Relaxed point defects in Ir3Si5 (P21/c)

Each is one defect in a periodic cell, named by the atoms that it adds and removes. Nearby atoms may have rearranged, and its site needn't be the most stable one. Unless it was free, the lattice is the bulk crystal's, which may come from another functional.

Mn in place of one Ir atom (Ir47MnSi80, charge -1, atomic moments summing to 1.1 μB), loosely relaxed in r2SCAN:
128
Lattice="-5.1598 0 10.3474 -12.8536 0 0.0011 0 -14.2235 0" pbc="T T T"
Ir -7.95 -9.449 0.064
Ir -1.529 -9.442 0.071
Si -10.641 -0.893 0.094
Si -4.213 -0.892 0.09
Si -7.244 -4.883 0.712
Si -8.478 -7.264 0.79
Si -2.006 -7.239 0.847
Si -0.812 -4.944 0.762
Si -6.589 -12.09 0.943
Si -13.016 -12.079 0.95
Ir -10.612 -8.44 1.073
Ir -4.183 -8.441 1.071
Si -7.878 -1.616 1.129
Si -1.449 -1.621 1.13
Ir -10.675 -12.821 1.153
Ir -4.248 -12.822 1.153
Ir -12.016 -2.366 1.387
Ir -5.595 -2.365 1.378
Si -9.634 -10.636 1.492
Si -3.203 -10.634 1.493
Si -11.666 -6.316 1.715
Si -5.159 -6.315 1.713
Si -6.449 -8.666 1.782
Si -12.908 -8.598 1.813
Si -10.303 -4.015 2.017
Si -3.873 -4.001 2.017
Si -12.251 -0.172 2.126
Si -5.821 -0.172 2.126
Ir -8.115 -13.606 2.357
Ir -1.687 -13.604 2.355
Ir -7.998 -3.597 2.531
Ir -1.577 -3.602 2.532
Ir -13.858 -10.696 2.654
Ir -7.429 -10.703 2.652
Mn -13.724 -6.45 2.826
Ir -7.316 -6.5 2.821
Si -9.62 -7.282 3.043
Si -3.108 -7.259 3.047
Si -11.568 -11.087 3.179
Si -5.13 -11.089 3.177
Si -8.982 -1.563 3.395
Si -2.551 -1.56 3.395
Si -10.267 -13.417 3.468
Si -3.833 -13.414 3.47
Si -12.244 -3.544 3.683
Si -5.798 -3.531 3.687
Ir -9.839 -9.476 3.801
Ir -3.409 -9.465 3.792
Si -13.979 -8.649 4.021
Ir -11.191 -5.718 4.017
Ir -4.752 -5.717 4.024
Si -7.558 -8.718 4.052
Ir -11.25 -1.329 4.106
Ir -4.823 -1.324 4.107
Si -8.846 -4.994 4.233
Si -2.382 -5.04 4.213
Si -13.389 -0.146 4.388
Si -6.961 -0.147 4.389
Si -14.604 -11.976 4.469
Si -8.183 -11.988 4.471
Si -11.231 -8.001 5.082
Si -4.788 -7.998 5.082
Ir -13.898 -2.332 5.114
Ir -7.473 -2.335 5.113
Ir -10.534 -11.89 5.24
Ir -4.105 -11.882 5.24
Si -13.261 -6.239 5.203
Si -6.79 -6.219 5.264
Si -9.827 -2.242 5.881
Si -3.394 -2.247 5.878
Si -11.048 -14.079 5.963
Si -4.618 -14.074 5.965
Si -15.596 -9.241 6.111
Si -9.169 -9.233 6.117
Ir -13.185 -12.898 6.248
Ir -6.757 -12.897 6.249
Ir -13.265 -8.519 6.328
Ir -6.828 -8.51 6.328
Si -10.463 -5.502 6.293
Si -4.026 -5.5 6.298
Ir -14.604 -4.745 6.554
Ir -8.173 -4.748 6.551
Si -12.208 -10.694 6.662
Si -5.782 -10.691 6.668
Si -14.174 -0.808 6.885
Si -7.745 -0.808 6.885
Si -15.456 -12.665 6.958
Si -9.029 -12.666 6.956
Si -12.877 -3.129 7.174
Si -6.452 -3.122 7.182
Si -14.83 -6.935 7.298
Si -8.402 -6.937 7.304
Ir -10.697 -7.728 7.526
Ir -4.271 -7.727 7.531
Ir -10.58 -3.524 7.702
Ir -4.157 -3.519 7.701
Ir -16.437 -10.629 7.826
Ir -10.008 -10.629 7.823
Ir -16.322 -0.615 8
Ir -9.894 -0.618 7.997
Si -12.187 -14.052 8.227
Si -5.759 -14.05 8.23
Si -14.137 -10.226 8.338
Si -7.71 -10.219 8.353
Si -12.843 -7.918 8.639
Si -6.416 -7.916 8.649
Si -11.556 -5.56 8.572
Si -5.133 -5.552 8.58
Si -14.808 -3.587 8.859
Si -8.375 -3.591 8.868
Ir -12.417 -11.86 8.971
Ir -5.99 -11.854 8.973
Si -16.561 -12.611 9.227
Si -10.134 -12.611 9.225
Ir -13.762 -1.4 9.201
Ir -7.332 -1.403 9.2
Ir -13.828 -5.789 9.28
Ir -7.403 -5.795 9.287
Si -11.423 -2.133 9.407
Si -4.992 -2.143 9.418
Si -10.757 -9.342 9.643
Si -15.969 -6.962 9.566
Si -9.534 -6.968 9.567
Si -17.192 -9.348 9.652
Si -13.797 -13.332 10.263
Si -7.365 -13.333 10.265
Ir -16.475 -4.774 10.289
Ir -10.054 -4.777 10.289

Mn in place of one Ir atom (Ir95MnSi160, charge -2), relaxed in r2SCAN:
256
Lattice="-11.5866 0 10.348 14.1206 0 10.3457 1.267 14.2235 10.3469" pbc="T T T"
Ir -1.696 0.607 2.352
Si 1.277 3.147 3.174
Si 2.581 0.809 3.462
Si -1.758 2.255 4.466
Ir 2.315 2.333 5.234
Si -4.627 0.148 5.961
Si 1.799 0.146 5.962
Si 3.673 4.991 6.113
Ir -0.337 1.325 6.245
Ir 6.088 1.326 6.243
Ir -0.411 5.697 6.325
Si 0.641 3.529 6.655
Si -2.607 1.556 6.949
Si 3.816 1.554 6.951
Ir 2.154 6.495 7.53
Ir -3.586 3.591 7.817
Ir 2.841 3.59 7.82
Si -5.768 0.17 8.224
Si 0.66 0.169 8.227
Si 7.086 0.171 8.223
Si -1.287 3.992 8.334
Si 5.137 3.99 8.34
Si 0.002 6.304 8.63
Si 1.289 8.664 8.564
Ir -5.999 2.362 8.968
Ir 0.43 2.362 8.973
Ir 6.857 2.362 8.97
Si -3.711 1.612 9.219
Si 2.715 1.609 9.222
Si 9.144 1.611 9.22
Ir -0.98 8.438 9.275
Si 1.423 12.095 9.402
Si -4.339 4.877 9.636
Si 2.084 4.874 9.638
Si 8.516 4.869 9.643
Si -3.117 7.259 9.55
Si 3.306 7.258 9.559
Si -7.375 0.89 10.258
Si -0.946 0.886 10.259
Si 5.479 0.888 10.258
Si 11.908 0.893 10.259
Ir 2.792 9.446 10.288
Ir -6.688 4.77 10.408
Ir -0.267 4.772 10.406
Ir 6.155 4.771 10.407
Si -0.78 6.963 11.131
Si 5.648 6.96 11.136
Si 0.439 9.348 11.051
Si -5.328 2.127 11.289
Si 1.1 2.125 11.291
Si 7.528 2.126 11.292
Ir -2.917 5.784 11.414
Ir 3.507 5.782 11.418
Ir 9.924 5.77 11.413
Ir -9.413 1.398 11.496
Ir -2.987 1.4 11.498
Ir 3.44 1.401 11.5
Ir 9.866 1.397 11.496
Si -0.191 12.61 11.474
Ir 2.095 11.856 11.723
Si -8.376 3.586 11.835
Si -1.939 3.581 11.834
Si 4.486 3.581 11.837
Si 10.917 3.586 11.839
Si -5.19 5.557 12.122
Si 1.236 5.556 12.123
Si 7.666 5.552 12.124
Si -3.909 7.916 12.052
Si 2.519 7.916 12.057
Si 8.963 7.899 12.063
Si -2.611 10.231 12.348
Si 3.816 10.232 12.352
Si 1.865 14.051 12.469
Ir -6.853 0.613 12.701
Ir -0.426 0.622 12.701
Ir 6 0.612 12.701
Ir -0.315 10.629 12.874
Ir 6.11 10.629 12.877
Ir -6.167 3.521 12.996
Ir 0.259 3.524 12.995
Ir 6.683 3.52 12.995
Ir 13.109 3.526 12.996
Ir -6.053 7.723 13.165
Ir 0.371 7.724 13.167
Ir 6.795 7.723 13.166
Si -8.366 6.943 13.384
Si -1.923 6.936 13.395
Si 4.505 6.937 13.399
Si 11.022 6.959 13.378
Si -3.871 3.123 13.518
Si 2.556 3.121 13.521
Si 8.988 3.138 13.517
Si -1.293 12.666 13.745
Si 5.134 12.667 13.745
Si -2.572 0.8 13.813
Si 3.852 0.799 13.816
Si 10.281 0.807 13.812
Si -4.543 10.691 14.032
Si 1.884 10.693 14.034
Si 8.316 10.687 14.034
Ir -8.577 4.749 14.148
Ir -2.149 4.746 14.146
Ir 4.276 4.746 14.148
Ir 10.704 4.755 14.141
Si 12.997 5.591 14.349
Si -6.298 5.507 14.393
Si 0.138 5.501 14.399
Si 6.565 5.5 14.396
Ir -3.495 8.51 14.371
Ir 2.93 8.512 14.374
Ir 9.352 8.504 14.367
Ir -3.563 12.893 14.454
Ir 2.863 12.894 14.451
Si -7.586 9.232 14.577
Si -1.157 9.235 14.58
Si 5.271 9.233 14.584
Si 0.724 14.078 14.733
Si 7.153 14.073 14.733
Si -6.923 2.238 14.814
Si -0.494 2.235 14.813
Si 5.931 2.235 14.815
Si -9.975 6.226 15.422
Si -3.528 6.219 15.434
Si 2.9 6.22 15.438
Si 9.334 6.227 15.419
Si 13.702 7.97 15.51
Ir -6.215 11.885 15.461
Ir 0.212 11.886 15.46
Ir 6.638 11.885 15.462
Ir -2.848 2.333 15.581
Ir 3.579 2.335 15.583
Ir 10.007 2.336 15.582
Si -5.537 8.002 15.607
Si 0.892 8.002 15.614
Si 7.325 8.001 15.611
Si -2.139 11.983 16.231
Si 4.284 11.983 16.231
Si 10.724 11.968 16.218
Si -3.358 0.143 16.31
Si 3.064 0.144 16.309
Si 11.381 4.984 16.446
Si -1.476 4.989 16.467
Si 4.947 4.989 16.468
Ir 0.929 1.331 16.59
Ir 7.354 1.326 16.59
Si -9.204 8.721 16.639
Si 10.097 8.725 16.626
Ir -5.567 5.709 16.67
Ir 0.862 5.713 16.675
Ir 7.288 5.709 16.67
Si -2.772 8.718 16.65
Si 3.649 8.719 16.659
Ir -6.909 9.474 16.9
Ir -0.489 9.475 16.894
Ir 5.94 9.474 16.899
Ir 12.368 9.474 16.88
Si -4.519 3.529 17.009
Si 1.905 3.532 17.017
Si 8.336 3.53 17.006
Si -6.489 13.416 17.229
Si -0.059 13.416 17.232
Si 6.365 13.415 17.23
Si -1.34 1.556 17.299
Si 5.083 1.557 17.301
Si -5.189 11.095 17.524
Si 1.232 11.094 17.53
Si 7.661 11.095 17.528
Si -7.141 7.285 17.645
Si 12.148 7.288 17.625
Si -0.71 7.286 17.658
Si 5.713 7.283 17.653
Ir -3.007 6.496 17.875
Ir 3.42 6.5 17.877
Ir 9.849 6.496 17.872
Ir 9.96 10.702 18.045
Ir -9.318 10.699 18.05
Ir -2.893 10.698 18.05
Ir 3.53 10.699 18.051
Ir -2.32 3.59 18.166
Ir 4.104 3.593 18.171
Ir -2.208 13.606 18.342
Ir 4.219 13.606 18.344
Ir 10.646 13.609 18.342
Si 1.924 0.174 18.571
Si -0.025 4 18.707
Si 6.402 3.991 18.693
Si -3.865 8.661 18.928
Si 2.548 8.671 18.949
Si 8.986 8.664 18.906
Si -5.152 6.304 18.987
Si 1.274 6.31 19.004
Si 7.703 6.306 18.986
Si -7.12 10.637 19.208
Si -0.686 10.629 19.22
Si 5.727 10.636 19.218
Si 12.163 10.637 19.189
Ir 1.696 2.364 19.318
Ir -6.074 12.819 19.546
Ir 0.355 12.818 19.545
Ir 6.781 12.82 19.544
Ir 13.206 12.821 19.543
Si 3.979 1.613 19.57
Ir -6.141 8.436 19.628
Ir 0.279 8.427 19.638
Ir 6.714 8.436 19.626
Si -3.733 12.092 19.754
Si 2.694 12.077 19.768
Si 9.122 12.094 19.751
Si -1.844 7.251 19.92
Si 4.565 7.265 19.922
Si 3.343 4.875 20.007
Ir -2.365 9.446 20.642
Ir 10.487 9.448 20.629
Ir 4.061 9.452 20.645
Ir 1 4.777 20.761
Si -8.115 13.33 20.785
Si -1.684 13.326 20.785
Si 4.742 13.326 20.789
Si 11.169 13.33 20.784
Si -4.711 9.34 21.409
Si 8.133 9.343 21.397
Si 6.9 6.958 21.483
Si 1.697 9.249 21.489
Si 2.364 2.145 21.644
Si 0.521 6.981 21.561
Ir 4.77 5.781 21.762
Si -5.348 12.608 21.823
Si 1.081 12.601 21.825
Si 7.502 12.605 21.822
Ir -3.065 11.856 22.072
Ir 3.372 11.86 22.081
Ir 9.792 11.857 22.071
Si 3.687 7.898 22.427
Si 2.466 5.64 22.516
Si -1.34 10.222 22.715
Si 5.073 10.201 22.715
Si -3.292 14.047 22.819
Si 3.133 14.048 22.82
Si 9.561 14.049 22.819
Ir 0.953 10.642 23.23
Ir 7.384 10.626 23.22
Mn 1.636 7.72 23.501
Si -0.025 12.665 24.09
Si 6.395 12.655 24.085
Si 3.132 10.667 24.376
Ir 4.203 8.511 24.716
Ir -2.298 12.894 24.802
Ir 4.131 12.89 24.801
Si 0.157 9.151 24.868
Si 1.994 14.077 25.08
Si 8.417 14.072 25.08
Ir 1.486 11.893 25.808
Si 5.552 11.98 26.573
Si 1.208 13.417 27.576
Si 2.507 11.09 27.857
Ir 5.486 13.607 28.689

Cr in place of one Ir atom (CrIr47Si80, charge +1, atomic moments summing to 1.7 μB), loosely relaxed in r2SCAN:
128
Lattice="-5.1598 0 10.3474 -12.8536 0 0.0011 0 -14.2235 0" pbc="T T T"
Ir -1.482 -9.49 0.136
Ir -7.931 -9.446 0.067
Si -10.637 -0.895 0.084
Si -4.212 -0.897 0.08
Si -7.254 -4.877 0.706
Si -0.825 -4.87 0.707
Si -8.466 -7.258 0.784
Si -2.026 -7.265 0.784
Si -6.592 -12.096 0.937
Si -13.019 -12.074 0.957
Ir -10.661 -12.83 1.135
Ir -4.253 -12.83 1.146
Ir -10.596 -8.443 1.079
Ir -4.164 -8.438 1.076
Si -7.874 -1.615 1.12
Si -1.45 -1.609 1.12
Si -3.288 -10.636 1.448
Ir -12.016 -2.368 1.377
Ir -5.59 -2.372 1.377
Si -9.622 -10.648 1.478
Si -11.598 -6.303 1.708
Si -5.164 -6.299 1.711
Si -6.443 -8.662 1.794
Si -12.864 -8.645 1.855
Si -10.299 -3.997 2.003
Si -3.869 -3.994 2.002
Si -12.251 -0.17 2.109
Si -5.822 -0.178 2.119
Ir -8.111 -13.611 2.353
Ir -1.69 -13.611 2.354
Ir -8.003 -3.595 2.521
Ir -1.578 -3.584 2.521
Cr -13.917 -10.694 2.616
Ir -7.427 -10.704 2.648
Ir -13.758 -6.454 2.809
Ir -7.312 -6.497 2.817
Si -11.578 -11.09 3.143
Si -9.605 -7.283 3.056
Si -3.179 -7.289 3.067
Si -5.146 -11.107 3.189
Si -8.987 -1.557 3.383
Si -2.559 -1.553 3.382
Si -10.268 -13.408 3.457
Si -3.84 -13.421 3.468
Si -12.228 -3.528 3.68
Si -5.801 -3.535 3.685
Ir -9.839 -9.48 3.792
Ir -3.38 -9.511 3.788
Si -13.969 -8.705 4.025
Ir -11.177 -5.706 4.022
Ir -4.752 -5.713 4.026
Si -7.557 -8.725 4.055
Ir -11.26 -1.322 4.097
Ir -4.833 -1.334 4.103
Si -8.836 -4.976 4.236
Si -2.416 -4.966 4.235
Si -14.633 -12 4.443
Si -6.966 -0.156 4.389
Si -13.398 -0.149 4.388
Si -8.178 -12 4.453
Si -11.212 -7.996 5.087
Si -4.785 -8.011 5.085
Ir -13.914 -2.344 5.104
Ir -7.492 -2.347 5.103
Ir -10.528 -11.877 5.235
Ir -4.127 -11.89 5.247
Si -13.221 -6.221 5.255
Si -6.789 -6.226 5.263
Si -11.052 -14.071 5.948
Si -9.844 -2.23 5.884
Si -3.411 -2.237 5.886
Si -4.628 -14.084 5.957
Si -15.595 -9.25 6.114
Si -9.165 -9.249 6.111
Ir -13.184 -12.895 6.245
Ir -6.762 -12.904 6.246
Ir -13.258 -8.515 6.314
Ir -6.827 -8.517 6.328
Si -10.449 -5.498 6.295
Si -4.025 -5.503 6.299
Ir -14.594 -4.744 6.553
Ir -8.164 -4.749 6.553
Si -12.208 -10.693 6.662
Si -5.793 -10.698 6.669
Si -14.18 -0.809 6.874
Si -7.754 -0.814 6.876
Si -15.463 -12.674 6.954
Si -9.034 -12.668 6.953
Si -12.878 -3.112 7.178
Si -6.453 -3.113 7.182
Si -14.832 -6.94 7.29
Si -8.398 -6.943 7.293
Ir -10.693 -7.73 7.524
Ir -4.271 -7.733 7.531
Ir -10.581 -3.523 7.697
Ir -4.156 -3.524 7.698
Ir -16.436 -10.633 7.823
Ir -10.001 -10.628 7.823
Ir -16.327 -0.621 7.988
Ir -9.904 -0.617 7.984
Si -5.766 -14.056 8.229
Si -12.195 -14.048 8.222
Si -14.139 -10.231 8.343
Si -7.705 -10.216 8.364
Si -12.845 -7.919 8.633
Si -11.563 -5.559 8.556
Si -5.135 -5.564 8.559
Si -6.412 -7.942 8.661
Si -14.807 -3.584 8.86
Si -8.379 -3.591 8.859
Ir -12.419 -11.855 8.966
Ir -6.002 -11.862 8.959
Si -16.575 -12.617 9.224
Si -10.138 -12.616 9.219
Ir -13.76 -1.405 9.19
Ir -7.337 -1.412 9.188
Ir -13.835 -5.786 9.274
Ir -7.405 -5.796 9.277
Si -11.42 -2.135 9.406
Si -4.994 -2.136 9.407
Si -17.167 -9.349 9.643
Si -10.751 -9.335 9.627
Si -15.969 -6.966 9.565
Si -9.54 -6.966 9.56
Si -13.796 -13.336 10.253
Si -7.363 -13.342 10.264
Ir -16.49 -4.776 10.279
Ir -10.064 -4.779 10.279

Cr in place of one Ir atom (CrIr47Si80, charge -1, atomic moments summing to 1.6 μB), loosely relaxed in r2SCAN:
128
Lattice="-5.1598 0 10.3474 -12.8536 0 0.0011 0 -14.2235 0" pbc="T T T"
Ir -1.506 -9.455 0.096
Ir -7.958 -9.448 0.06
Si -10.638 -0.901 0.084
Si -4.209 -0.89 0.086
Si -7.252 -4.878 0.704
Si -0.823 -4.872 0.707
Si -8.475 -7.262 0.787
Si -2.044 -7.264 0.789
Si -6.582 -12.1 0.945
Si -12.998 -12.064 0.976
Ir -10.644 -12.851 1.129
Ir -4.253 -12.831 1.146
Ir -10.606 -8.447 1.076
Ir -4.191 -8.435 1.066
Si -7.874 -1.611 1.123
Si -1.454 -1.605 1.124
Ir -12.022 -2.371 1.371
Ir -5.594 -2.368 1.374
Si -9.624 -10.658 1.485
Si -3.2 -10.641 1.51
Si -11.604 -6.316 1.707
Si -5.17 -6.305 1.705
Si -12.883 -8.661 1.834
Si -6.453 -8.669 1.778
Si -10.302 -3.996 2.001
Si -3.871 -3.99 1.998
Si -12.25 -0.17 2.112
Si -5.815 -0.175 2.127
Ir -1.693 -13.614 2.349
Ir -8.108 -13.612 2.353
Ir -8.003 -3.593 2.523
Ir -1.58 -3.585 2.522
Cr -13.894 -10.715 2.632
Ir -7.429 -10.705 2.646
Ir -13.755 -6.457 2.812
Ir -7.317 -6.496 2.819
Si -9.608 -7.286 3.049
Si -3.18 -7.286 3.048
Si -11.583 -11.074 3.162
Si -5.132 -11.096 3.168
Si -8.982 -1.555 3.392
Si -2.554 -1.55 3.388
Si -10.269 -13.411 3.453
Si -3.828 -13.413 3.467
Si -12.234 -3.529 3.678
Si -5.803 -3.528 3.682
Ir -9.832 -9.481 3.797
Ir -3.408 -9.483 3.789
Si -13.978 -8.728 4.018
Si -7.55 -8.723 4.048
Ir -11.182 -5.712 4.02
Ir -4.758 -5.71 4.021
Ir -11.254 -1.326 4.098
Ir -4.827 -1.328 4.106
Si -8.844 -4.983 4.231
Si -2.421 -4.975 4.23
Si -13.395 -0.143 4.384
Si -6.961 -0.15 4.385
Si -14.605 -11.972 4.462
Si -8.184 -11.989 4.464
Si -11.214 -8.003 5.085
Si -4.791 -8.004 5.082
Ir -13.904 -2.34 5.108
Ir -7.479 -2.339 5.108
Ir -10.536 -11.886 5.229
Ir -4.124 -11.884 5.24
Si -13.229 -6.229 5.25
Si -6.793 -6.219 5.261
Si -9.833 -2.236 5.875
Si -3.401 -2.239 5.878
Si -11.05 -14.077 5.955
Si -4.623 -14.075 5.96
Si -15.601 -9.247 6.106
Si -9.163 -9.242 6.116
Ir -6.763 -12.899 6.244
Ir -13.18 -12.909 6.259
Ir -13.259 -8.518 6.311
Ir -6.829 -8.509 6.325
Si -10.459 -5.502 6.295
Si -4.031 -5.505 6.297
Ir -14.601 -4.751 6.55
Ir -8.175 -4.747 6.548
Si -12.21 -10.701 6.661
Si -5.787 -10.692 6.672
Si -15.459 -12.666 6.944
Si -9.035 -12.667 6.945
Si -14.176 -0.81 6.879
Si -7.748 -0.807 6.878
Si -12.881 -3.12 7.173
Si -6.454 -3.12 7.176
Si -14.834 -6.945 7.292
Si -8.403 -6.938 7.298
Ir -10.698 -7.727 7.522
Ir -4.274 -7.727 7.527
Ir -10.584 -3.522 7.695
Ir -4.158 -3.525 7.697
Ir -16.436 -10.631 7.824
Ir -10.005 -10.629 7.819
Ir -16.325 -0.621 7.99
Ir -9.896 -0.619 7.99
Si -12.185 -14.053 8.223
Si -5.763 -14.049 8.227
Si -14.141 -10.242 8.343
Si -7.711 -10.222 8.369
Si -12.847 -7.923 8.631
Si -11.564 -5.558 8.565
Si -5.137 -5.561 8.568
Si -6.416 -7.926 8.651
Si -14.812 -3.589 8.856
Si -8.384 -3.585 8.856
Ir -12.408 -11.858 8.974
Ir -5.988 -11.857 8.97
Si -16.566 -12.618 9.225
Si -10.127 -12.615 9.22
Ir -13.759 -1.411 9.192
Ir -7.337 -1.406 9.19
Ir -13.834 -5.792 9.274
Ir -7.409 -5.787 9.277
Si -11.419 -2.131 9.404
Si -4.998 -2.13 9.403
Si -10.766 -9.353 9.641
Si -15.973 -6.975 9.561
Si -9.545 -6.966 9.558
Si -17.191 -9.367 9.659
Si -13.784 -13.341 10.252
Si -7.354 -13.33 10.272
Ir -16.484 -4.785 10.282
Ir -10.061 -4.775 10.28

Cr in place of one Ir atom (CrIr47Si80, charge -3), loosely relaxed in r2SCAN:
128
Lattice="-5.1598 0 10.3474 -12.8536 0 0.0011 0 -14.2235 0" pbc="T T T"
Ir -7.957 -9.456 0.075
Ir -1.558 -9.421 0.054
Si -10.633 -0.915 0.069
Si -4.199 -0.873 0.083
Si -7.256 -4.882 0.707
Si -0.825 -4.874 0.717
Si -8.479 -7.272 0.784
Si -2.03 -7.254 0.801
Si -6.583 -12.092 0.947
Ir -10.605 -12.895 1.073
Ir -4.253 -12.829 1.143
Si -12.928 -11.986 1.058
Ir -10.608 -8.452 1.062
Ir -4.195 -8.431 1.067
Si -7.871 -1.605 1.118
Si -1.452 -1.591 1.122
Ir -12.027 -2.374 1.362
Ir -5.59 -2.356 1.37
Si -9.682 -10.681 1.505
Si -3.138 -10.652 1.54
Si -11.629 -6.345 1.7
Si -5.168 -6.308 1.706
Si -12.882 -8.775 1.816
Si -6.452 -8.673 1.787
Si -10.312 -4.005 2.003
Si -3.878 -3.985 2.005
Si -12.235 -0.15 2.087
Si -5.809 -0.164 2.127
Ir -8.103 -13.614 2.349
Ir -1.692 -13.626 2.349
Ir -8.009 -3.586 2.519
Ir -1.586 -3.572 2.522
Cr -13.895 -10.661 2.64
Ir -7.443 -10.706 2.651
Ir -7.327 -6.492 2.814
Ir -13.757 -6.448 2.819
Si -9.625 -7.291 3.035
Si -3.17 -7.28 3.055
Si -5.133 -11.083 3.16
Si -10.302 -13.349 3.413
Si -8.987 -1.534 3.385
Si -2.553 -1.536 3.387
Si -3.817 -13.396 3.469
Si -11.877 -10.857 3.477
Si -12.237 -3.52 3.67
Si -5.808 -3.515 3.678
Ir -9.876 -9.482 3.785
Ir -3.449 -9.459 3.788
Si -13.966 -8.811 4.01
Si -7.57 -8.729 4.044
Ir -11.186 -5.709 4.016
Ir -4.766 -5.693 4.015
Ir -11.256 -1.316 4.088
Ir -4.828 -1.321 4.105
Si -8.85 -4.981 4.224
Si -2.419 -4.977 4.223
Si -14.565 -11.917 4.421
Si -13.391 -0.13 4.375
Si -6.963 -0.143 4.379
Si -8.198 -11.997 4.46
Si -11.226 -7.986 5.093
Si -4.808 -7.994 5.075
Ir -13.903 -2.333 5.104
Ir -7.485 -2.331 5.102
Ir -10.55 -11.878 5.235
Ir -4.119 -11.875 5.238
Si -13.243 -6.242 5.243
Si -6.799 -6.213 5.254
Si -11.043 -14.074 5.944
Si -9.836 -2.227 5.867
Si -3.401 -2.229 5.876
Si -4.624 -14.061 5.955
Si -15.606 -9.23 6.091
Si -9.176 -9.237 6.109
Ir -6.765 -12.897 6.24
Ir -13.172 -12.91 6.263
Ir -13.26 -8.507 6.328
Ir -6.845 -8.497 6.317
Si -10.465 -5.498 6.291
Si -4.035 -5.503 6.291
Ir -14.603 -4.75 6.545
Ir -8.181 -4.739 6.543
Si -12.223 -10.694 6.688
Si -5.791 -10.688 6.671
Si -9.033 -12.657 6.947
Si -15.454 -12.649 6.924
Si -14.174 -0.802 6.872
Si -7.744 -0.799 6.876
Si -12.886 -3.111 7.173
Si -6.459 -3.113 7.174
Si -14.838 -6.944 7.294
Si -8.408 -6.929 7.3
Ir -10.7 -7.718 7.529
Ir -4.284 -7.712 7.517
Ir -10.584 -3.518 7.689
Ir -4.162 -3.523 7.693
Ir -16.435 -10.615 7.812
Ir -10.008 -10.624 7.819
Ir -16.326 -0.625 7.97
Ir -9.893 -0.617 7.986
Si -12.178 -14.054 8.216
Si -5.76 -14.025 8.233
Si -14.152 -10.239 8.371
Si -7.716 -10.222 8.365
Si -12.847 -7.932 8.644
Si -6.43 -7.908 8.637
Si -11.566 -5.556 8.566
Si -5.142 -5.557 8.569
Si -14.818 -3.595 8.849
Si -8.386 -3.574 8.855
Ir -12.398 -11.858 8.969
Ir -5.964 -11.834 8.991
Si -16.559 -12.613 9.212
Si -10.117 -12.61 9.222
Ir -13.749 -1.426 9.177
Ir -7.334 -1.398 9.184
Ir -13.836 -5.793 9.275
Ir -7.415 -5.771 9.28
Si -11.41 -2.129 9.403
Si -4.997 -2.118 9.395
Si -17.224 -9.365 9.65
Si -15.979 -6.979 9.557
Si -9.541 -6.962 9.565
Si -10.764 -9.355 9.652
Si -13.762 -13.353 10.232
Si -7.316 -13.296 10.295
Ir -16.487 -4.789 10.283
Ir -10.066 -4.767 10.28
